Relaxed surfaces of BaRuO3 (P21/m)

Miller indices refer to the conventional cell with roughly a = 5.1 Å, b = 5.8 Å, c = 9.9 Å, beta = 90.3°. A slab's termination, or an adsorbate's site, needn't be the most stable one. Unless it was free, the lattice is the bulk crystal's, which may come from another functional.

A (011) slab (24 Ba, 72 O and 24 Ru atoms), relaxed in r2SCAN:
120
Lattice="10.2577 0 0 5.1053 11.4671 0 0 0 29.144" pbc="T T F"
O 5.972 11.421 7.983
O 11.101 11.421 7.983
O 6.785 5.67 8.082
O 11.914 5.67 8.082
Ba 1.315 2.809 8.158
Ba 6.444 2.809 8.158
Ba 6.419 8.546 8.154
Ba 11.547 8.546 8.154
O 4.257 4.224 8.825
O 9.386 4.223 8.825
O 4.256 7.124 8.82
O 9.384 7.124 8.82
O 3.405 1.241 8.88
O 8.534 1.241 8.88
O 8.513 10.125 8.864
O 13.642 10.125 8.864
Ru 3.041 5.674 9.508
Ru 5.451 5.676 9.54
Ru 8.17 5.675 9.508
Ru 10.58 5.676 9.54
Ru 9.87 11.411 9.545
Ru 14.999 11.411 9.545
Ru 7.18 11.412 9.578
Ru 12.309 11.412 9.578
O 6.835 4.392 10.273
O 11.964 4.392 10.273
O 6.841 6.954 10.265
O 11.97 6.954 10.265
O 5.938 10.001 10.338
O 11.067 10.001 10.338
O 0.83 1.346 10.36
O 5.959 1.346 10.36
O 4.25 5.685 11.133
O 9.379 5.685 11.133
O 8.523 11.403 11.058
O 13.652 11.403 11.058
Ba 3.83 2.792 11.272
Ba 8.959 2.792 11.272
Ba 8.902 8.549 11.285
Ba 14.03 8.549 11.285
Ba 6.418 5.631 12.865
Ba 11.547 5.631 12.865
Ba 6.396 11.381 12.893
Ba 11.525 11.381 12.893
O 5.927 8.49 12.978
O 11.056 8.49 12.978
O 1.717 2.769 13.093
O 6.846 2.769 13.093
O 4.29 1.377 13.772
O 9.419 1.377 13.772
O 4.288 4.158 13.794
O 9.417 4.159 13.794
O 3.356 7.229 13.841
O 8.485 7.229 13.841
O 8.488 9.776 13.855
O 13.617 9.776 13.855
Ru 3.059 2.763 14.568
Ru 5.487 2.765 14.57
Ru 8.188 2.763 14.568
Ru 10.616 2.765 14.57
Ru 4.724 8.492 14.574
Ru 7.151 8.494 14.576
Ru 9.853 8.492 14.574
Ru 12.28 8.494 14.576
O 1.723 1.481 15.289
O 6.852 1.481 15.289
O 6.854 4.029 15.303
O 11.983 4.029 15.303
O 5.923 7.099 15.35
O 11.052 7.099 15.35
O 5.921 9.88 15.372
O 11.049 9.88 15.372
O 8.494 8.488 16.051
O 13.622 8.488 16.051
O 4.283 2.767 16.166
O 9.412 2.767 16.166
Ba 3.792 5.627 16.279
Ba 8.921 5.627 16.279
Ba 8.92 11.343 16.251
Ba 14.049 11.343 16.251
Ba 1.309 2.708 17.859
Ba 6.438 2.708 17.859
Ba 6.381 8.465 17.872
Ba 11.509 8.465 17.872
O 5.961 5.572 18.011
O 11.09 5.572 18.011
O 6.792 11.321 18.086
O 11.921 11.321 18.086
O 4.273 1.257 18.806
O 9.402 1.257 18.806
O 9.381 9.911 18.784
O 14.509 9.911 18.784
O 3.369 4.304 18.879
O 8.498 4.304 18.879
O 3.375 6.865 18.871
O 8.504 6.865 18.871
Ru 4.759 5.581 19.604
Ru 7.169 5.583 19.636
Ru 9.888 5.581 19.604
Ru 12.298 5.583 19.636
Ru 5.446 11.313 19.599
Ru 8.136 11.313 19.566
Ru 10.575 11.313 19.599
Ru 13.265 11.313 19.566
O 1.697 1.132 20.28
O 6.826 1.132 20.28
O 5.955 4.134 20.324
O 11.084 4.134 20.324
O 5.954 7.034 20.319
O 11.083 7.034 20.319
O 6.806 10.017 20.264
O 11.935 10.017 20.264
Ba 3.792 2.712 20.99
Ba 8.921 2.712 20.99
Ba 3.767 8.448 20.986
Ba 8.896 8.448 20.986
O 3.425 5.588 21.062
O 8.554 5.588 21.062
O 9.343 11.304 21.161
O 14.472 11.304 21.161

A (001) slab (16 Ba, 48 O and 16 Ru atoms), relaxed in r2SCAN:
80
Lattice="7.7317 0 0 -0.9272 7.6759 0 0 0 33.9065" pbc="T T F"
Ba 3.581 1.854 8.147
O 1.201 3.531 8.051
Ba 6.983 5.692 8.147
O 4.604 7.369 8.051
O 0.549 0.635 8.774
O 6.134 2.535 8.775
O 3.951 4.473 8.774
O 1.805 6.373 8.775
Ru 6.414 0.69 9.505
Ru 0.282 2.493 9.474
Ru 2.084 4.528 9.505
Ru 3.684 6.331 9.474
O 4.533 0.505 10.24
O 2.128 2.64 10.24
O 0.204 4.343 10.24
O 5.53 6.478 10.24
O 7.21 1.588 11.102
O 2.88 5.426 11.102
Ba 1.948 0.012 11.216
Ba 5.35 3.85 11.216
Ba 1.453 3.817 12.796
Ba 4.855 7.655 12.796
O 3.921 2.241 12.875
O -0.408 6.079 12.875
O 1.266 1.17 13.741
O 6.579 3.316 13.741
O 4.668 5.008 13.741
O 2.25 7.154 13.741
Ru 3.109 1.325 14.477
Ru 4.719 3.141 14.48
Ru 6.511 5.163 14.477
Ru 0.389 6.979 14.48
O 4.954 1.33 15.281
O 2.89 3.156 15.28
O 0.624 5.168 15.281
O 6.292 6.994 15.28
O 2.223 0.327 15.941
O 5.625 4.165 15.941
Ba -0.221 1.931 16.102
Ba 3.182 5.769 16.102
Ba 3.591 1.871 17.804
Ba 6.994 5.709 17.804
O 1.148 3.476 17.966
O 4.55 7.314 17.966
O 0.481 0.647 18.626
O 6.149 2.473 18.626
O 3.883 4.485 18.626
O 1.819 6.311 18.626
Ru 6.384 0.662 19.427
Ru 0.262 2.478 19.43
Ru 2.054 4.5 19.427
Ru 3.664 6.316 19.43
O 4.523 0.487 20.165
O 2.105 2.633 20.165
O 0.194 4.325 20.165
O 5.507 6.471 20.165
O 7.181 1.562 21.031
O 2.852 5.4 21.031
Ba 5.32 3.824 21.11
Ba 0.991 7.662 21.11
Ba 1.423 3.791 22.69
Ba 4.825 7.629 22.69
O 3.892 2.215 22.804
O -0.437 6.053 22.804
O 1.243 1.163 23.666
O 6.569 3.298 23.667
O 4.645 5.001 23.666
O 2.24 7.136 23.667
Ru 3.089 1.31 24.433
Ru 4.688 3.113 24.402
Ru 6.491 5.148 24.433
Ru 0.359 6.951 24.402
O 4.968 1.268 25.132
O 2.822 3.168 25.132
O 0.639 5.106 25.132
O 6.224 7.006 25.132
Ba -0.21 1.949 25.76
Ba 3.192 5.786 25.76
O 2.169 0.272 25.855
O 5.571 4.11 25.855

A (110) slab (16 Ba, 48 O and 16 Ru atoms), relaxed in r2SCAN with the first 40 atoms held:
80
Lattice="7.7317 0 0 -0.0155 9.9004 0 0 0 32.3878" pbc="T T F"
Ru 2.556 7.414 12.638
O 0.73 8.22 12.654
O 4.413 6.673 12.81
O 6.729 1.006 12.974
Ba 3.174 4.117 13.331
Ba 7.018 5.763 13.307
O 3.462 8.874 13.664
O 5.779 3.206 13.827
O 1.729 1.66 13.984
Ru 7.636 2.466 14
O 2.507 6.67 14.502
Ru 4.348 7.408 14.659
O 6.191 8.217 14.666
O 0.7 4.065 14.9
Ba 4.845 0.833 15.21
Ba 1.017 9.039 15.265
O 5.162 5.808 15.576
O 7.403 1.656 15.81
Ru 1.514 2.465 15.816
O 3.355 3.203 15.974
Ru 5.958 7.407 16.476
O 4.133 8.213 16.492
O 0.083 6.667 16.648
O 2.399 0.999 16.812
Ba 2.688 5.756 17.145
Ba 6.576 4.11 17.169
O 6.865 8.867 17.502
O 1.449 3.199 17.665
O 5.131 1.653 17.822
Ru 3.306 2.459 17.838
O 5.909 6.663 18.34
Ru 0.019 7.401 18.497
O 1.861 8.21 18.504
O 4.102 4.059 18.738
Ba 0.516 0.827 19.048
Ba 4.419 9.033 19.103
O 0.833 5.801 19.414
O 3.073 1.649 19.648
Ru 4.916 2.458 19.654
O 6.757 3.196 19.812
O 6.105 5.668 8.171
Ru 6.778 7.193 8.935
O 5.189 8.081 8.936
O 0.991 6.512 9.003
O 2.497 2.984 9.376
Ba 3.629 6.039 9.417
Ba 7.599 4.022 9.586
O 0.003 8.776 9.883
O 5.89 1.822 10.109
Ru 4.044 2.629 10.198
O 6.816 6.565 10.722
Ru 0.964 7.393 10.806
O 2.798 8.244 10.828
O 5.023 4.124 10.982
Ba 5.352 9.133 11.402
Ba 1.393 0.706 11.503
O 1.773 5.806 11.699
O 3.971 1.636 11.885
Ru 5.828 2.501 11.961
O 7.72 3.21 12.119
Ru 1.658 7.423 20.346
O 7.481 8.152 20.352
O 3.577 6.668 20.516
O 5.774 0.953 20.669
Ba 6.165 5.651 20.893
Ba 2.244 4.209 20.993
O 2.572 8.938 21.413
O 4.862 3.2 21.503
O 0.809 1.53 21.636
Ru 6.711 2.399 21.68
O 1.694 6.737 22.233
Ru 3.539 7.48 22.305
O 7.616 3.892 22.52
Ba 0.009 8.897 22.84
Ba 3.908 1.048 22.866
O 5.226 7.745 22.896
O 6.574 1.454 23.423
Ru 0.769 2.22 23.386
O 2.371 3.091 23.418
O 1.464 0.742 24.213

A (110) slab (16 Ba, 48 O and 16 Ru atoms), relaxed in r2SCAN:
80
Lattice="7.7317 0 0 -0.0155 9.9004 0 0 0 31.1276" pbc="T T F"
O 2.45 2.9 8.1
Ba 0.013 4.468 8.35
O 0.191 8.949 8.277
O 5.96 2.089 8.383
Ru 4.155 2.831 8.614
Ru 0.897 7.61 9.242
O 6.916 6.658 9.292
O 2.836 8.438 9.339
O 5.134 4.223 9.421
Ba 1.51 0.829 9.842
Ba 5.453 8.853 9.757
O 1.765 5.915 10.03
O 4.072 1.585 10.1
Ru 5.885 2.541 10.307
O 0.016 3.292 10.574
Ru 2.6 7.443 11.016
O 0.718 8.182 11.072
O 4.452 6.717 11.243
O 6.753 1.025 11.258
Ba 3.24 4.219 11.751
Ba 7.058 5.846 11.848
O 3.468 8.892 12.09
O 5.769 3.179 12.193
O 1.769 1.678 12.359
Ru 7.636 2.457 12.384
O 2.5 6.644 12.876
Ru 4.349 7.419 13.086
O 6.199 8.272 13.137
O 0.665 4.038 13.339
Ba 4.867 0.829 13.593
Ba 1.064 9.027 13.721
O 5.153 5.808 14.019
O 7.411 1.635 14.171
Ru 1.53 2.452 14.198
O 3.365 3.209 14.367
Ru 5.95 7.417 14.912
O 4.115 8.197 14.928
O 0.087 6.69 15.067
O 2.424 0.984 15.178
Ba 2.696 5.747 15.547
Ba 6.581 4.111 15.587
O 6.853 8.874 15.955
O 1.458 3.168 16.067
O 5.162 1.661 16.205
Ru 3.327 2.442 16.221
O 5.912 6.65 16.766
Ru 0.015 7.406 16.935
O 1.866 8.223 16.962
O 4.124 4.051 17.115
Ba 0.481 0.831 17.413
Ba 4.41 9.03 17.54
O 0.88 5.821 17.794
O 3.077 1.587 17.997
Ru 4.928 2.439 18.048
O 6.777 3.215 18.258
Ru 1.641 7.402 18.749
O 7.508 8.181 18.774
O 3.508 6.679 18.94
O 5.809 0.967 19.044
Ba 2.218 4.012 19.286
Ba 6.037 5.64 19.383
O 4.824 3.141 19.891
O 2.524 8.833 19.874
O 0.827 1.676 20.062
Ru 6.677 2.416 20.118
O 1.529 6.568 20.559
Ru 3.392 7.318 20.826
O 5.206 8.273 21.031
O 7.512 3.943 21.103
Ba 0.036 9.03 21.291
Ba 3.824 1.006 21.378
O 4.142 5.637 21.714
O 6.441 1.42 21.794
O 2.36 3.201 21.842
Ru 0.648 2.248 21.892
Ru 5.122 7.029 22.52
O 3.317 7.773 22.75
Ba 1.532 5.391 22.783
O 1.354 0.91 22.857
O 6.827 6.96 23.034

A (210) slab (40 Ba, 120 O and 40 Ru atoms), relaxed in r2SCAN:
200
Lattice="9.9004 0 0 0.024 25.3141 0 0 0 27.8683" pbc="T T F"
O 1.575 3.443 7.865
O 3.405 9.739 7.905
O 1.587 16.1 7.865
O 3.417 22.396 7.905
O 9.06 0.673 8.134
O 9.072 13.33 8.134
O 5.782 7.011 8.153
O 5.794 19.668 8.153
O 6.581 1.802 8.623
O 8.267 8.13 8.648
O 6.593 14.459 8.623
O 8.279 20.787 8.648
Ba 8.756 3.385 8.786
Ba 6.078 9.721 8.791
Ba 8.768 16.042 8.786
Ba 6.09 22.378 8.791
Ru 7.522 0.31 9.027
Ru 7.318 6.644 9.048
Ru 7.534 12.967 9.027
Ru 7.33 19.301 9.048
Ru 2.287 2.895 9.336
Ru 2.616 9.202 9.347
Ru 2.299 15.552 9.336
Ru 2.628 21.859 9.347
O 6.576 4.706 9.743
O 8.259 11.037 9.748
O 6.588 17.363 9.743
O 8.271 23.694 9.748
O 3.167 1.306 9.997
Ba 4.223 6.049 10.039
O 1.753 7.616 10.015
Ba 0.722 12.371 10.026
O 3.179 13.963 9.997
Ba 4.235 18.706 10.039
O 1.765 20.273 10.015
Ba 0.734 25.028 10.026
O 8.907 5.796 10.251
O 5.941 12.153 10.262
O 8.919 18.453 10.251
O 5.953 24.81 10.262
O 4.164 8.967 10.536
O 4.176 21.624 10.536
O 0.778 2.615 10.561
O 0.79 15.272 10.561
O 8.142 0.744 10.82
O 6.684 7.091 10.826
O 8.154 13.401 10.82
O 6.696 19.748 10.826
O 3.169 3.75 10.877
O 1.742 10.076 10.873
O 3.181 16.408 10.877
O 1.754 22.733 10.873
Ba 5.699 2.308 11.061
Ba 9.122 8.629 11.103
Ba 5.711 14.965 11.061
Ba 9.134 21.286 11.103
Ru 7.41 5.312 11.409
Ru 7.422 11.643 11.422
Ru 7.422 17.969 11.409
Ru 7.434 24.3 11.422
Ru 2.4 2.064 11.697
Ru 2.536 8.393 11.704
Ru 2.412 14.721 11.697
Ru 2.548 21.05 11.704
O 8.162 3.523 12.022
O 6.653 9.887 12.027
O 8.174 16.18 12.022
O 6.665 22.544 12.027
Ba 0.762 5.03 12.23
Ba 4.159 11.372 12.214
Ba 0.774 17.687 12.23
Ba 4.171 24.029 12.214
O 1.675 0.34 12.47
O 5.782 4.831 12.538
O 3.26 6.683 12.485
O 9.037 11.151 12.523
O 1.687 12.997 12.47
O 5.794 17.488 12.538
O 3.272 19.34 12.485
O 9.049 23.808 12.523
O 3.886 1.564 12.906
O 1.047 7.88 12.945
O 3.898 14.221 12.906
O 1.059 20.537 12.945
O 8.226 6.08 13.105
O 6.578 12.394 13.104
O 8.238 18.737 13.105
O 6.59 25.051 13.104
Ba 9.011 1.353 13.397
O 1.656 2.748 13.44
Ba 5.825 7.685 13.414
O 3.264 9.065 13.433
Ba 9.023 14.01 13.397
O 1.668 15.405 13.44
Ba 5.837 20.342 13.414
O 3.276 21.722 13.433
Ru 7.368 4.35 13.662
Ru 7.45 10.68 13.675
Ru 7.38 17.007 13.662
Ru 7.462 23.337 13.675
Ru 2.426 1.032 14.193
Ru 2.507 7.362 14.206
Ru 2.438 13.689 14.193
Ru 2.519 20.019 14.206
O 6.611 2.647 14.435
O 8.22 8.964 14.428
O 6.623 15.304 14.435
O 8.232 21.621 14.428
Ba 4.051 4.027 14.455
Ba 0.865 10.359 14.472
Ba 4.063 16.684 14.455
Ba 0.877 23.016 14.472
O 1.65 5.632 14.764
O 3.309 11.975 14.765
O 1.662 18.289 14.764
O 3.321 24.632 14.765
O 8.829 3.831 14.923
O 8.841 16.488 14.923
O 5.99 10.148 14.963
O 6.002 22.805 14.963
O 0.839 0.561 15.345
O 4.094 6.881 15.331
O 0.851 13.218 15.345
O 4.106 19.538 15.331
O 6.615 5.028 15.384
O 8.201 11.371 15.398
O 6.627 17.686 15.384
O 8.213 24.028 15.398
Ba 9.114 6.682 15.638
Ba 9.126 19.339 15.638
Ba 5.717 0.34 15.654
Ba 5.729 12.997 15.654
O 3.223 1.825 15.842
O 1.714 8.189 15.846
O 3.235 14.482 15.842
O 1.726 20.846 15.846
Ru 7.34 3.318 16.165
Ru 7.476 9.648 16.171
Ru 7.352 15.976 16.165
Ru 7.488 22.305 16.171
Ru 2.454 0.068 16.447
Ru 2.466 12.725 16.447
Ru 2.465 6.4 16.459
Ru 2.477 19.057 16.459
Ba 0.753 3.083 16.765
Ba 4.177 9.404 16.807
Ba 0.765 15.74 16.765
Ba 4.189 22.061 16.807
O 8.133 1.635 16.995
O 3.191 4.621 17.042
O 6.707 7.961 16.991
O 1.733 10.968 17.048
O 8.145 14.292 16.995
O 3.203 17.278 17.042
O 6.719 20.618 16.991
O 1.745 23.625 17.048
O 5.711 2.744 17.333
O 9.097 9.097 17.307
O 5.723 15.401 17.333
O 9.109 21.754 17.307
O 0.969 5.916 17.617
O 3.947 12.216 17.606
O 0.981 18.573 17.617
O 3.959 24.873 17.606
Ba 5.653 5.663 17.829
Ba 9.166 11.998 17.843
Ba 5.665 18.32 17.829
Ba 9.178 24.655 17.843
O 8.123 4.095 17.854
O 6.708 10.405 17.871
O 8.135 16.752 17.854
O 6.72 23.062 17.871
O 1.616 0.675 18.12
O 3.299 7.006 18.125
O 1.628 13.332 18.12
O 3.311 19.663 18.125
Ru 7.26 2.51 18.522
Ru 7.589 8.817 18.532
Ru 7.272 15.167 18.522
Ru 7.601 21.474 18.532
Ru 2.558 5.068 18.82
Ru 2.353 11.401 18.841
Ru 2.57 17.725 18.82
Ru 2.365 24.058 18.841
Ba 3.798 1.991 19.077
Ba 1.12 8.327 19.082
Ba 3.81 14.648 19.077
Ba 1.132 20.984 19.082
O 1.609 3.582 19.22
O 3.294 9.91 19.245
O 1.621 16.239 19.22
O 3.306 22.567 19.245
O 4.094 4.701 19.716
O 0.815 11.038 19.734
O 4.106 17.358 19.716
O 0.827 23.695 19.734
O 6.471 1.972 19.964
O 8.301 8.269 20.003
O 6.483 14.629 19.964
O 8.313 20.926 20.003
